Relaxed structures from a DFT study of an O vacancy in amorphous In-Ga oxide (In:Ga = 1:2)

They can include metastable forms and reference structures, such as a clean host or a free molecule. Learned potentials proposed many of the starting structures, and made any amorphous part.

A periodic cell (Ga48In24O107, charge +2), relaxed in r2SCAN:
179
Lattice="13.0972 0 0 0 13.0972 0 0 0 13.0972" pbc="T T T"
O 9.201 1.3 0.004
O 0.867 5.765 0.022
O 10.538 9.261 0.087
O 3.184 9.225 0.214
Ga 10.206 11.072 0.358
Ga 13.017 1.668 0.484
O 0.549 10.358 0.513
O 8.32 10.794 0.471
Ga 2.644 3.304 0.57
O 11.137 12.653 0.676
In 4.439 0.268 0.834
Ga 8.264 5.912 0.991
O 5.759 11.673 0.977
Ga 11.064 4.017 1.11
O 6.136 1.681 1.205
O 3.384 4.816 1.33
O 6.654 5.256 1.312
O 12.518 7.79 1.349
O 0.717 0.434 1.541
O 3.057 1.775 1.499
O 11.531 2.294 1.474
O 8.921 7.643 1.649
O 9.481 4.707 1.746
Ga 0.355 6.257 1.758
O 2.111 7.284 1.756
In 9.976 0.921 1.932
In 1.925 9.368 1.997
Ga 7.031 10.86 2.044
In 12.749 11.799 2.001
O 12.288 4.797 2.245
In 10.844 8.472 2.336
O 10.958 10.619 2.308
O 6.749 9.049 2.398
O 3.349 12.435 2.484
Ga 2.982 5.906 2.748
Ga 2.127 0.709 2.812
Ga 6.623 2.101 2.888
O 8.482 1.897 3.12
O 3.602 9.586 3.174
O 8.333 11.849 3.215
O 0.685 10.436 3.32
Ga 9.678 5.414 3.443
O 1.247 5.596 3.399
Ga 8.1 8.183 3.35
O 11.094 13.043 3.495
O 4.493 6.428 3.575
O 11.011 6.712 3.647
Ga 4.034 11.291 3.744
O 5.431 3.137 3.834
O 8.163 6.333 3.801
In 5.159 8.409 3.805
O 5.853 11.06 3.823
Ga 10.069 11.301 3.84
Ga 12.985 4.455 3.922
O 6.026 0.686 3.98
O 9.563 9.248 4.014
O 0.732 13.046 4.056
O 2.963 1.586 4.323
O 0.341 2.723 4.417
Ga 7.005 12.294 4.499
Ga 12.318 0.998 4.628
O 9.762 4.105 4.672
Ga 9.063 2.372 4.795
Ga 4.7 1.623 4.921
In 5.21 4.874 4.905
O 6.972 8.09 4.916
Ga 1.125 11.386 4.851
O 2.935 11.495 5.239
O 10.836 1.987 5.297
Ga 2.014 2.841 5.258
O 2.99 4.381 5.339
O 12.189 5.007 5.546
Ga 11.264 6.638 5.487
Ga 7.875 6.561 5.73
O 10.585 11.274 5.66
O 4.86 9.255 5.8
O 7.06 4.932 5.954
O 2.084 7.902 6.023
O 11.979 8.218 6.027
O 7.821 2.185 6.129
Ga 10.988 3.651 6.207
O 9.616 7.022 6.242
In 9.966 9.252 6.229
O 7.462 12.64 6.199
O 4.754 6.339 6.32
O 4.684 0.105 6.378
O 12.682 0.358 6.399
O 0.566 10.536 6.388
O 5.25 2.536 6.548
Ga 0.529 8.708 6.55
Ga 6.545 9.065 6.533
O 8.056 10.12 6.493
In 2.76 5.939 6.757
Ga 6.383 0.963 6.906
Ga 3.515 8.787 6.897
O 2.016 2.263 7.02
Ga 3.423 12.023 7.001
Ga 11.194 12.446 6.975
Ga 7.725 3.715 7.242
O 9.552 4.25 7.276
O 7.205 7.531 7.402
Ga 0.863 0.971 7.617
Ga 7.483 11.445 7.715
O 10.258 0.736 7.763
O 11.97 3.155 7.776
O 3.377 10.34 7.931
O 1.888 12.589 7.91
In 3.823 2.706 8.077
O 1.369 5.218 8.144
In 5.615 6.245 8.246
O 11.618 5.926 8.337
O 3.549 7.532 8.284
O 10.092 9.102 8.335
O 6.235 10.094 8.288
O 4.034 4.773 8.536
O 0.574 8.699 8.475
O 11.831 11.59 8.486
O 6.614 13.084 8.491
Ga 12.832 4.568 8.601
In 0.69 10.931 8.585
O 7.292 5.009 8.665
Ga 9.794 5.388 8.659
O 7.701 2.553 8.813
Ga 11.383 1.716 8.887
O 8.718 11.687 9.107
In 8.624 0.743 9.176
In 8.121 8.29 9.193
O 0.057 1.298 9.25
In 11.619 7.834 9.269
Ga 4.79 10.472 9.419
O 4.093 12.261 9.524
O 4.855 1.82 9.608
Ga 2.523 4.875 9.642
O 9.604 6.896 9.735
In 2.236 8.165 9.787
In 10.447 10.68 9.816
O 2.417 3.067 9.905
O 6.373 7.306 9.912
Ga 7.699 3.898 10.108
Ga 5.632 0.136 10.2
O 10.255 1.46 10.319
O 9.524 4.398 10.264
O 13.06 3.996 10.387
O 1.537 11.036 10.509
O 4.104 9.137 10.595
O 11.922 9.449 10.558
O 2.114 6.257 10.694
Ga 0.75 2.187 10.837
O 8.654 9.497 10.848
Ga 2.723 12.431 10.765
O 5.887 11.25 10.924
O 7.439 0.389 10.984
Ga 3.769 2.117 11.079
O 2.215 1.004 11.248
O 11.855 6.711 11.231
Ga 5.396 7.848 11.299
Ga 10.085 5.807 11.399
In 7.897 11.421 11.373
O 10.037 11.889 11.607
O 6.868 3.654 11.718
O 1.306 8.529 11.68
Ga 12.857 5.16 11.815
O 12.414 1.239 11.908
Ga 10.62 0.627 11.966
O 4.988 0.859 11.959
O 4.513 6.52 12.187
O 3.864 3.499 12.266
Ga 1.883 10.283 12.284
O 8.714 6.514 12.394
In 12.388 8.586 12.417
O 3.211 11.718 12.437
In 7.189 1.749 12.542
O 11.192 4.641 12.528
O 6.333 8.826 12.532
In 2.567 7.022 12.734
In 4.887 10.369 12.699
O 0.995 3.008 12.849
In 8.44 8.63 12.814
In 5.323 4.764 13.016

A periodic cell (Ga48In24O107, charge +2), relaxed in HSE06:
179
Lattice="13.0972 0 0 0 13.0972 0 0 0 13.0972" pbc="T T T"
O 9.207 1.287 0.011
O 0.861 5.767 0.011
O 10.531 9.274 0.09
O 3.186 9.215 0.193
Ga 10.186 11.078 0.343
Ga 13.022 1.659 0.49
O 0.557 10.338 0.493
O 8.308 10.794 0.462
Ga 2.656 3.29 0.582
O 11.129 12.639 0.68
In 4.465 0.279 0.856
Ga 8.263 5.931 0.995
O 5.743 11.659 0.986
Ga 11.066 4.029 1.113
O 6.167 1.657 1.218
O 3.376 4.81 1.334
O 6.657 5.258 1.277
O 12.486 7.776 1.328
O 3.055 1.757 1.502
O 11.528 2.302 1.454
O 0.698 0.428 1.567
O 8.907 7.663 1.643
O 9.487 4.729 1.743
Ga 0.346 6.262 1.746
O 2.101 7.291 1.735
In 9.994 0.932 1.933
In 12.762 11.765 1.946
In 1.961 9.372 1.977
Ga 7.021 10.86 2.057
O 12.294 4.796 2.248
In 10.83 8.481 2.32
O 10.979 10.619 2.323
O 6.746 9.055 2.424
O 3.364 12.443 2.488
Ga 2.975 5.918 2.731
Ga 2.13 0.699 2.825
Ga 6.637 2.101 2.901
O 8.496 1.902 3.123
O 3.627 9.579 3.158
O 8.333 11.837 3.224
O 0.733 10.467 3.277
Ga 9.672 5.423 3.442
O 1.243 5.615 3.385
Ga 8.105 8.193 3.36
O 11.075 13.065 3.511
O 4.479 6.431 3.579
O 11.003 6.724 3.625
Ga 4.042 11.283 3.732
O 8.161 6.343 3.792
In 5.165 8.398 3.812
O 5.856 11.078 3.821
Ga 10.081 11.311 3.839
O 5.452 3.142 3.852
Ga 12.997 4.468 3.925
O 6.045 0.699 4
O 9.567 9.251 4.008
O 0.746 13.069 4.091
O 2.979 1.601 4.323
O 0.352 2.744 4.436
Ga 7.012 12.299 4.504
Ga 12.317 1.004 4.639
O 9.754 4.115 4.669
Ga 9.07 2.379 4.799
Ga 1.136 11.389 4.832
Ga 4.71 1.625 4.931
In 5.203 4.882 4.902
O 6.975 8.085 4.923
O 2.943 11.483 5.222
O 10.845 2.017 5.303
Ga 2.026 2.84 5.269
O 2.985 4.388 5.349
O 12.171 5.028 5.532
Ga 11.261 6.665 5.456
Ga 7.876 6.561 5.727
O 10.584 11.271 5.663
O 4.866 9.227 5.801
O 7.054 4.939 5.944
O 2.077 7.893 6.042
O 11.978 8.226 6.028
O 7.828 2.189 6.13
Ga 10.978 3.679 6.206
O 9.615 7.048 6.206
In 9.959 9.257 6.231
O 7.457 12.63 6.209
O 4.747 6.321 6.332
O 4.689 0.093 6.371
O 12.672 0.375 6.416
O 0.577 10.534 6.365
Ga 6.55 9.057 6.542
O 8.058 10.112 6.513
O 5.253 2.514 6.569
Ga 0.527 8.711 6.552
In 2.76 5.936 6.764
Ga 6.385 0.951 6.911
Ga 3.514 8.783 6.895
O 2.04 2.252 7.028
Ga 3.425 12.015 6.977
Ga 11.202 12.435 6.979
Ga 7.717 3.719 7.239
O 9.536 4.294 7.267
O 7.206 7.527 7.413
Ga 0.876 0.968 7.617
Ga 7.48 11.442 7.724
O 10.262 0.711 7.778
O 11.931 3.181 7.796
O 3.389 10.343 7.913
O 1.889 12.577 7.888
In 3.835 2.712 8.094
O 1.369 5.204 8.14
In 5.604 6.243 8.247
O 3.541 7.532 8.28
O 10.088 9.096 8.338
O 6.225 10.103 8.282
O 11.632 5.929 8.377
O 4.023 4.771 8.536
O 0.577 8.716 8.476
O 11.839 11.567 8.481
O 6.622 13.087 8.501
Ga 12.838 4.564 8.615
In 0.699 10.933 8.567
O 7.218 4.963 8.667
Ga 9.827 5.37 8.68
O 7.743 2.546 8.811
Ga 11.384 1.709 8.879
O 8.716 11.685 9.117
In 8.628 0.736 9.189
O 0.063 1.324 9.24
In 8.118 8.27 9.201
In 11.6 7.837 9.278
Ga 4.786 10.474 9.415
O 4.095 12.254 9.538
O 4.848 1.814 9.621
Ga 2.517 4.873 9.64
O 9.597 6.886 9.727
In 2.233 8.163 9.775
In 10.445 10.677 9.808
O 2.425 3.074 9.929
O 6.358 7.308 9.908
Ga 7.684 3.882 10.103
Ga 5.63 0.131 10.21
O 10.264 1.446 10.315
O 9.501 4.409 10.275
O 13.073 4.004 10.4
O 1.531 11.036 10.489
O 4.097 9.133 10.577
O 11.89 9.434 10.566
O 2.13 6.268 10.679
Ga 0.758 2.188 10.846
O 8.637 9.491 10.843
Ga 2.722 12.421 10.768
O 5.89 11.243 10.927
O 7.436 0.383 10.995
Ga 3.771 2.106 11.093
O 2.217 0.996 11.232
O 11.835 6.716 11.238
Ga 5.383 7.852 11.295
Ga 10.071 5.814 11.408
In 7.896 11.415 11.353
O 10.033 11.885 11.601
O 6.87 3.629 11.717
O 1.296 8.522 11.665
Ga 12.837 5.174 11.814
O 12.417 1.232 11.915
Ga 10.621 0.626 11.966
O 4.98 0.841 11.972
O 4.501 6.524 12.19
O 3.886 3.475 12.291
Ga 1.884 10.267 12.259
O 8.716 6.536 12.402
In 12.378 8.59 12.417
O 3.201 11.688 12.423
O 11.183 4.648 12.529
O 6.321 8.827 12.527
In 7.203 1.743 12.551
In 2.553 7.024 12.716
In 4.887 10.374 12.696
In 8.428 8.643 12.812
O 1.013 2.983 12.861
In 5.319 4.774 13.002

A periodic cell (Ga48In24O107, charge +2), relaxed in r2SCAN:
179
Lattice="13.0972 0 0 0 13.0972 0 0 0 13.0972" pbc="T T T"
O 10.653 9.475 0.003
O 0.738 6.106 0.221
O 3.113 9.063 0.387
O 8.366 10.872 0.441
Ga 10.248 11.239 0.369
Ga 13.037 1.925 0.619
O 0.663 10.61 0.607
O 11.165 12.846 0.749
In 4.59 0.166 0.826
Ga 2.733 3.459 0.87
O 3.401 5.542 0.976
O 6.891 5.536 1.005
O 5.718 11.51 1.046
O 6.385 1.392 1.331
Ga 11.067 4.239 1.316
O 12.722 8.274 1.262
O 3.324 1.746 1.434
O 9.2 4.397 1.462
O 0.694 0.62 1.645
O 11.541 2.492 1.609
O 9.162 8.002 1.69
In 9.936 1.135 1.928
Ga 7.14 10.796 1.923
Ga 0.018 6.611 1.962
In 12.801 11.896 2.04
In 1.693 9.213 2.106
In 10.976 8.815 2.35
O 6.738 9.062 2.427
O 10.87 10.935 2.376
O 3.281 12.308 2.373
Ga 2.27 0.731 2.545
O 12.402 4.957 2.456
Ga 7.779 4.982 2.62
O 1.673 7.108 2.643
O 2.384 4.006 2.68
Ga 2.963 5.806 2.788
Ga 6.723 2.092 2.968
O 8.557 2.123 3.222
O 6.417 3.892 3.213
Ga 8.202 8.188 3.276
O 3.42 9.444 3.266
O 8.029 11.781 3.257
O 0.604 10.436 3.394
O 11.868 7.325 3.547
O 4.511 6.355 3.623
O 8.411 6.26 3.703
Ga 3.734 11.183 3.745
In 5.143 8.429 3.776
O 10.182 0.201 3.884
Ga 9.847 11.408 3.941
O 5.842 0.91 4.125
O 9.568 9.397 4.074
O 5.489 10.998 4.123
O 13.034 12.84 4.063
Ga 13.033 4.558 4.162
O 2.553 1.278 4.268
O 0.384 2.789 4.376
Ga 2.263 3.199 4.41
Ga 6.671 12.281 4.453
O 7.036 8.001 4.81
Ga 12.509 1.304 4.866
Ga 9.271 1.549 4.872
In 5.349 4.796 4.868
O 1.638 5.031 4.896
Ga 0.858 11.461 4.911
O 4.041 3.201 4.97
Ga 4.232 1.362 5.054
O 10.933 2.366 5.16
Ga 11.283 6.861 5.203
O 2.706 11.636 5.258
O 11.81 5.09 5.421
Ga 7.984 6.522 5.637
O 10.617 11.355 5.733
O 7.153 4.92 5.883
O 4.885 8.906 5.864
O 9.661 7.166 6.018
O 2.063 8.027 6.061
O 7.307 12.566 6.119
O 8.09 1.992 6.166
In 9.997 9.348 6.234
Ga 11.019 3.712 6.404
O 11.967 8.162 6.381
O 4.56 0.284 6.519
O 4.477 5.721 6.504
Ga 6.604 8.971 6.475
O 8.039 10.102 6.492
O 0.404 10.657 6.499
O 12.832 0.613 6.577
In 2.458 5.982 6.605
Ga 0.522 8.837 6.591
Ga 6.491 0.987 6.888
O 5.839 2.716 7.011
Ga 3.513 8.795 6.999
Ga 3.317 12.065 7.019
Ga 11.372 12.494 6.994
O 2.381 2.348 7.099
O 9.482 4.389 7.095
Ga 7.63 3.6 7.213
O 7.226 7.431 7.33
O 10.381 0.818 7.692
Ga 1.157 1.188 7.736
Ga 7.458 11.434 7.701
O 12.012 3.239 7.89
O 3.483 10.405 7.914
O 1.883 12.616 8.027
In 4.091 2.865 8.137
O 1.49 5.171 8.258
O 11.707 5.921 8.329
In 5.63 6.173 8.262
O 3.56 7.491 8.317
O 10.073 9.214 8.322
O 6.282 10.059 8.323
Ga 9.844 5.446 8.537
O 0.7 8.794 8.509
O 6.665 13.095 8.481
O 11.853 11.76 8.61
O 7.39 4.975 8.663
Ga 12.913 4.615 8.781
In 0.656 11.002 8.764
Ga 11.551 1.682 8.9
O 7.979 2.551 8.87
In 11.685 7.918 9.035
O 4.32 4.741 9.099
In 8.165 8.364 9.13
O 8.741 11.684 9.076
In 8.762 0.704 9.165
O 0.235 1.453 9.342
Ga 4.865 10.549 9.455
O 9.688 6.969 9.58
O 4.162 12.324 9.59
O 4.915 1.91 9.774
Ga 2.645 4.951 9.789
O 6.482 7.343 9.828
In 2.283 8.164 9.838
In 10.459 10.729 9.854
Ga 7.984 3.914 10.065
Ga 5.703 0.222 10.199
O 9.781 4.478 10.188
O 10.403 1.415 10.302
O 2.456 3.2 10.275
O 12.008 9.511 10.396
O 13.046 4.072 10.555
O 4.148 9.2 10.606
O 1.55 11.178 10.633
O 1.938 6.281 10.792
Ga 2.807 12.498 10.847
O 8.711 9.497 10.882
O 7.519 0.402 10.964
Ga 0.865 2.298 10.987
O 5.932 11.231 10.989
O 11.993 6.817 11.135
Ga 10.323 5.962 11.23
Ga 5.497 7.923 11.171
Ga 3.839 2.222 11.262
O 2.333 1.044 11.434
In 7.934 11.421 11.377
O 10.092 11.989 11.632
O 1.352 8.676 11.675
O 4.467 6.593 11.831
O 7.444 3.793 11.874
Ga 12.976 5.298 11.943
Ga 10.726 0.73 12.007
O 5.159 0.905 12.032
O 12.498 1.431 12.036
O 8.893 6.536 12.228
In 12.41 8.685 12.278
Ga 1.917 10.362 12.389
O 6.393 8.745 12.549
O 3.342 11.657 12.478
In 7.228 1.699 12.572
O 4.1 3.474 12.612
O 11.267 4.903 12.725
In 4.893 10.224 12.741
In 2.555 7.055 12.757
In 8.55 8.596 12.873
O 1.12 3.192 13.033
Ga 8.311 5.025 13.034
O 9.268 1.43 13.064
In 5.184 5.141 13.076

A periodic cell (Ga48In24O107, charge +2), relaxed in HSE06:
179
Lattice="13.0972 0 0 0 13.0972 0 0 0 13.0972" pbc="T T T"
O 10.641 9.472 0.001
O 0.733 6.11 0.208
O 3.096 9.058 0.372
O 8.357 10.871 0.431
Ga 10.236 11.231 0.36
Ga 13.031 1.898 0.63
O 0.661 10.6 0.604
In 4.618 0.172 0.841
O 11.16 12.825 0.752
Ga 2.732 3.426 0.873
O 6.879 5.491 0.986
O 3.394 5.615 0.965
O 5.714 11.503 1.038
O 6.398 1.399 1.335
Ga 11.065 4.235 1.321
O 12.7 8.267 1.252
O 3.316 1.718 1.422
O 9.201 4.412 1.463
O 11.532 2.486 1.599
O 0.682 0.601 1.67
O 9.133 8.036 1.684
In 9.944 1.124 1.928
Ga 7.134 10.792 1.919
Ga 0.01 6.614 1.954
In 12.797 11.876 2.04
In 1.704 9.21 2.096
In 10.954 8.808 2.333
O 6.722 9.07 2.447
O 10.877 10.921 2.382
O 3.304 12.309 2.37
Ga 2.275 0.709 2.541
O 12.408 4.952 2.454
Ga 7.774 4.989 2.611
O 2.434 4.026 2.66
O 1.653 7.117 2.651
Ga 2.969 5.84 2.767
Ga 6.739 2.101 2.97
O 8.572 2.128 3.21
O 6.429 3.895 3.227
Ga 8.191 8.202 3.283
O 3.429 9.44 3.254
O 8.018 11.767 3.259
O 0.635 10.45 3.373
O 11.829 7.31 3.513
O 4.51 6.363 3.625
O 8.379 6.277 3.689
Ga 3.734 11.176 3.737
In 5.141 8.432 3.791
O 10.155 0.192 3.869
Ga 9.844 11.399 3.941
O 5.857 0.922 4.128
O 9.562 9.4 4.078
O 5.479 11.013 4.133
O 13.021 12.832 4.085
O 2.58 1.3 4.245
Ga 13.033 4.553 4.164
O 0.4 2.788 4.359
Ga 2.283 3.214 4.374
Ga 6.668 12.284 4.454
O 7.031 8.008 4.821
Ga 12.542 1.307 4.885
Ga 9.28 1.554 4.857
In 5.347 4.81 4.869
O 1.636 5.02 4.893
Ga 0.861 11.451 4.904
O 4.045 3.216 4.98
Ga 4.247 1.378 5.057
O 10.948 2.35 5.174
Ga 11.275 6.864 5.179
O 2.703 11.644 5.239
O 11.802 5.088 5.41
Ga 7.978 6.529 5.634
O 10.614 11.355 5.739
O 7.149 4.926 5.88
O 4.888 8.909 5.87
O 9.657 7.172 5.991
O 2.057 8.007 6.097
O 7.299 12.554 6.123
O 8.1 1.991 6.152
In 9.998 9.347 6.235
O 11.964 8.173 6.332
Ga 11.014 3.713 6.401
O 4.563 0.28 6.504
O 4.478 5.75 6.496
Ga 6.606 8.971 6.486
O 8.048 10.089 6.524
O 0.425 10.643 6.49
O 12.838 0.628 6.599
In 2.462 5.966 6.599
Ga 0.513 8.826 6.602
Ga 6.509 0.979 6.888
O 5.849 2.697 7.018
Ga 3.518 8.79 7.004
Ga 3.318 12.063 6.993
Ga 11.378 12.491 6.998
O 9.487 4.407 7.098
O 2.409 2.337 7.155
Ga 7.63 3.6 7.207
O 7.227 7.431 7.336
O 10.394 0.8 7.719
Ga 7.457 11.433 7.71
Ga 1.171 1.185 7.76
O 11.986 3.261 7.909
O 3.485 10.413 7.898
O 1.89 12.61 8.012
In 4.122 2.854 8.154
O 1.494 5.158 8.246
In 5.626 6.17 8.264
O 3.567 7.507 8.331
O 10.079 9.199 8.324
O 6.269 10.076 8.319
O 11.732 5.943 8.35
O 6.676 0.005 8.488
Ga 9.89 5.438 8.54
O 0.682 8.807 8.518
O 11.864 11.727 8.597
O 7.343 4.94 8.665
In 0.674 11.01 8.745
Ga 12.922 4.618 8.788
Ga 11.553 1.689 8.909
O 8.019 2.545 8.854
O 4.302 4.739 9.068
In 11.676 7.925 9.069
In 8.17 8.345 9.128
O 8.743 11.686 9.086
In 8.77 0.699 9.181
O 0.238 1.481 9.349
Ga 4.862 10.56 9.452
O 9.684 6.957 9.574
O 4.166 12.329 9.607
O 4.919 1.918 9.802
Ga 2.642 4.954 9.782
O 6.474 7.354 9.815
In 2.28 8.178 9.827
In 10.458 10.729 9.844
Ga 7.993 3.902 10.05
Ga 5.704 0.225 10.21
O 9.781 4.488 10.184
O 10.409 1.404 10.31
O 2.461 3.229 10.337
O 11.973 9.5 10.418
O 13.056 4.09 10.565
O 4.146 9.211 10.598
O 1.543 11.187 10.62
O 1.955 6.307 10.763
O 8.693 9.488 10.875
Ga 2.807 12.496 10.854
O 7.518 0.396 10.972
Ga 0.873 2.306 11.009
O 5.937 11.233 10.99
Ga 10.302 5.969 11.234
O 11.966 6.824 11.154
Ga 5.489 7.932 11.157
Ga 3.844 2.23 11.288
O 2.342 1.046 11.424
In 7.933 11.412 11.364
O 10.088 11.978 11.626
O 1.338 8.683 11.658
O 4.468 6.601 11.819
O 7.49 3.754 11.861
Ga 12.942 5.311 11.948
Ga 10.726 0.716 12.011
O 5.165 0.909 12.049
O 12.497 1.421 12.045
O 8.877 6.528 12.236
In 12.403 8.694 12.287
Ga 1.908 10.359 12.379
O 6.379 8.751 12.541
O 3.333 11.639 12.469
In 7.242 1.688 12.577
O 4.11 3.482 12.651
O 11.251 4.902 12.731
In 2.541 7.067 12.726
In 4.888 10.23 12.731
In 8.536 8.598 12.863
Ga 8.305 5.002 13.025
O 9.269 1.401 13.075
O 1.12 3.157 13.056
In 5.151 5.178 13.092

A periodic cell (Ga48In24O107), relaxed in r2SCAN:
179
Lattice="13.0972 0 0 0 13.0972 0 0 0 13.0972" pbc="T T T"
O 1.042 3.321 0.043
O 10.618 9.382 0.065
O 0.73 6.134 0.169
O 3.144 8.979 0.316
Ga 10.248 11.186 0.305
O 8.362 10.837 0.435
Ga 13.044 1.877 0.55
O 0.707 10.519 0.577
O 11.211 12.768 0.61
In 4.49 0.179 0.824
Ga 2.789 3.464 0.909
O 3.469 5.435 0.876
O 5.751 11.571 0.941
Ga 8.41 6.07 1.006
O 6.683 5.719 1.127
O 6.267 1.453 1.287
O 12.736 8.212 1.287
O 0.714 0.521 1.446
O 3.161 1.696 1.444
Ga 11.109 4.188 1.533
O 11.561 2.421 1.585
O 9.049 7.777 1.643
O 9.35 4.647 1.809
In 10.039 0.985 1.897
Ga 0.06 6.551 1.995
Ga 7.067 10.863 2.007
In 12.866 11.817 1.998
In 1.785 9.168 2.058
In 10.947 8.734 2.295
O 10.957 10.855 2.289
O 6.779 9.075 2.382
O 3.254 12.285 2.354
O 12.571 4.844 2.514
Ga 2.121 0.633 2.649
O 1.732 7.071 2.631
O 2.489 4.007 2.731
Ga 3.061 5.788 2.66
Ga 6.753 2.05 2.911
O 8.543 1.618 3.235
O 3.564 9.465 3.157
O 8.249 11.85 3.23
Ga 8.179 8.245 3.325
O 6.707 3.804 3.375
O 11.711 7.132 3.402
O 0.637 10.298 3.38
Ga 8.379 4.613 3.473
O 4.577 6.336 3.509
O 10.903 0.126 3.637
Ga 3.926 11.189 3.658
O 8.223 6.383 3.77
In 5.183 8.34 3.758
O 5.745 11.173 3.756
Ga 10.045 11.441 3.864
O 0.512 12.855 3.868
O 9.614 9.358 3.978
O 5.907 0.932 4.145
O 2.694 1.301 4.264
O 0.339 2.618 4.264
Ga 13.024 4.407 4.284
Ga 6.886 12.395 4.423
Ga 2.276 3.148 4.451
Ga 12.375 1.075 4.627
O 9.586 3.899 4.587
In 5.397 4.833 4.797
Ga 1.077 11.36 4.831
Ga 9.228 2.087 4.896
O 7.02 8.181 4.854
O 4.086 3.255 5.03
O 1.602 4.852 5.032
Ga 4.336 1.414 5.067
Ga 11.237 6.802 5.131
O 2.921 11.556 5.204
O 10.978 2.086 5.486
O 11.887 5.108 5.545
Ga 7.902 6.632 5.712
O 10.624 11.331 5.67
O 4.853 9.147 5.769
O 7.137 4.968 5.918
O 9.645 7.182 5.979
O 2.07 7.891 6.048
O 11.981 8.213 6.096
In 10.045 9.314 6.247
O 7.294 12.556 6.156
O 8.054 2.046 6.279
Ga 10.766 3.798 6.305
O 4.523 6.058 6.263
O 12.824 0.375 6.361
O 0.587 10.563 6.409
Ga 0.534 8.736 6.518
Ga 6.554 9.084 6.535
O 4.559 0.331 6.566
O 8.124 10.074 6.614
In 2.523 5.825 6.673
Ga 6.52 1.01 6.923
Ga 3.503 8.767 6.891
O 2.239 2.36 6.978
O 5.79 2.7 7.046
Ga 3.375 12.032 7
Ga 11.336 12.475 6.965
Ga 7.557 3.654 7.316
O 9.375 4.452 7.324
O 7.113 7.468 7.289
Ga 1.041 1.119 7.501
Ga 7.473 11.446 7.732
O 10.326 0.688 7.783
O 11.816 3.312 7.893
O 3.325 10.349 7.904
O 1.9 12.64 7.918
In 3.979 2.702 8.055
O 6.092 10.23 8.127
O 1.231 5.257 8.241
In 5.487 6.233 8.184
O 3.606 7.532 8.281
O 10.241 9.04 8.364
O 6.681 0.028 8.515
O 3.908 4.758 8.546
O 11.53 6.034 8.493
O 0.673 8.72 8.466
O 11.877 11.569 8.47
In 0.747 10.971 8.618
O 7.008 4.897 8.746
Ga 9.651 5.692 8.657
Ga 11.421 1.754 8.835
Ga 12.69 4.653 8.807
O 7.978 2.606 8.972
O 0.121 1.366 9.137
O 8.73 11.673 9.119
In 8.705 0.732 9.233
In 8.381 7.892 9.154
In 11.857 7.939 9.234
Ga 4.797 10.516 9.411
O 4.117 12.296 9.538
O 4.828 1.871 9.739
Ga 2.447 4.864 9.652
O 6.405 7.452 9.713
In 2.31 8.136 9.795
In 10.473 10.663 9.796
Ga 5.658 0.186 10.206
O 2.381 3.116 10.163
Ga 7.753 3.969 10.17
O 10.375 1.462 10.327
O 9.534 4.687 10.316
O 12.061 9.581 10.534
O 1.556 11.104 10.54
O 13.008 3.999 10.565
O 4.128 9.184 10.6
Ga 0.788 2.132 10.727
O 2.022 6.242 10.722
O 8.725 9.417 10.771
Ga 2.78 12.441 10.817
O 5.912 11.212 10.907
O 7.467 0.368 11.012
Ga 3.766 2.16 11.236
O 11.681 6.887 11.162
Ga 5.506 7.895 11.156
In 7.921 11.37 11.296
O 2.227 0.986 11.35
Ga 10.345 5.706 11.623
O 1.348 8.58 11.628
O 10.066 11.93 11.574
O 4.552 6.488 11.748
O 6.952 3.682 11.8
O 12.503 1.444 11.949
Ga 10.703 0.686 11.982
O 5.027 0.82 11.993
Ga 0.082 4.771 12.258
In 12.408 8.541 12.324
Ga 1.904 10.262 12.306
O 8.926 6.58 12.395
O 3.292 11.593 12.437
O 4.013 3.419 12.548
O 6.398 8.773 12.497
In 7.198 1.735 12.561
In 2.644 6.939 12.674
In 4.897 10.231 12.703
In 8.546 8.684 12.772
O 11.38 4.744 12.882
In 5.421 4.951 12.867
O 9.251 1.369 13.081
